Relaxed surfaces of Y3N2S (P-3m1)

Miller indices refer to the conventional cell with roughly a = 3.5 Å, c = 9.0 Å. A slab's termination, or an adsorbate's site, needn't be the most stable one. Unless it was free, the lattice is the bulk crystal's, which may come from another functional.

A (01-12) slab (10 N, 5 S and 15 Y atoms), relaxed in PBEsol:
30
Lattice="3.5303 0 0 0 10.8841 0 0 0 25.8003" pbc="T T F"
S 0 3.663 7.549
Y 1.765 5.834 7.752
N 0 7.356 7.927
N 0 10.877 8.046
Y 1.765 1.555 8.052
Y 1.765 9.193 8.051
S 1.765 5.406 10.314
Y 0 7.514 10.275
N 1.765 1.758 10.356
N 1.765 9.132 10.351
Y 0 3.328 10.495
Y 0 10.877 10.453
Y 1.765 9.255 12.779
Y 1.765 1.718 12.9
N 0 3.463 12.884
S 0 7.16 12.9
N 0 10.856 12.917
Y 1.765 5.065 13.021
Y 0 0.107 15.305
Y 0 3.443 15.348
N 1.765 1.677 15.444
N 1.765 5.187 15.449
Y 0 6.806 15.526
S 1.765 8.913 15.487
Y 1.765 1.88 17.748
Y 1.765 5.126 17.75
N 0 3.442 17.754
N 0 6.964 17.874
Y 1.765 8.485 18.048
S 0 10.657 18.251

A (01-13) slab (20 N, 10 S and 30 Y atoms), relaxed in PBEsol:
60
Lattice="7.0605 0 0 -1.7651 12.853 0 0 0 26.009" pbc="T T F"
S 0 2.732 7.446
Y 1.701 0.959 8.342
Y 5.359 0.959 8.34
N 1.766 12.328 8.61
N 5.295 12.333 8.692
Y 0.012 10.685 8.987
Y 3.519 10.687 8.99
N 1.763 8.933 9.191
N 5.297 8.931 9.189
Y 0.001 7.389 9.288
Y 3.53 7.399 9.295
S 1.785 5.282 9.527
S 5.276 5.283 9.527
Y 0 3.296 10.22
Y 3.53 3.318 10.35
N 1.766 1.708 10.528
N 5.295 1.708 10.528
Y 3.53 0 10.982
Y 5.296 12.836 11.022
N 0.002 11.129 11.263
N 3.528 11.128 11.264
Y 1.764 9.521 11.491
Y 5.297 9.521 11.481
S -0.001 7.484 11.867
S 3.531 7.484 11.875
Y 1.749 5.475 12.374
Y 5.311 5.476 12.375
N 0.001 3.892 12.597
N 3.53 3.876 12.575
Y 1.765 2.182 13.004
Y 5.295 2.182 13.004
N 0 0.487 13.434
N 3.53 0.472 13.412
Y 0.016 11.741 13.635
Y 3.514 11.74 13.634
S 1.766 9.732 14.142
S 5.294 9.733 14.134
Y 0.001 7.695 14.518
Y 3.528 7.696 14.528
N 1.763 6.088 14.746
N 5.297 6.088 14.745
Y 0 4.364 15.027
Y 3.53 4.38 14.987
N 1.765 2.655 15.481
N 5.296 2.655 15.481
Y 0 1.045 15.659
Y 3.53 1.068 15.789
S -0.02 11.934 16.482
S 3.55 11.933 16.482
Y 1.764 9.828 16.721
Y 5.296 9.818 16.714
N 0.002 8.283 16.818
N 3.529 8.286 16.82
Y 1.753 6.531 17.022
Y 5.307 6.529 17.019
N 3.531 4.884 17.317
N -0.001 4.888 17.399
Y 1.829 3.404 17.667
Y 5.231 3.404 17.669
S 3.53 1.631 18.563
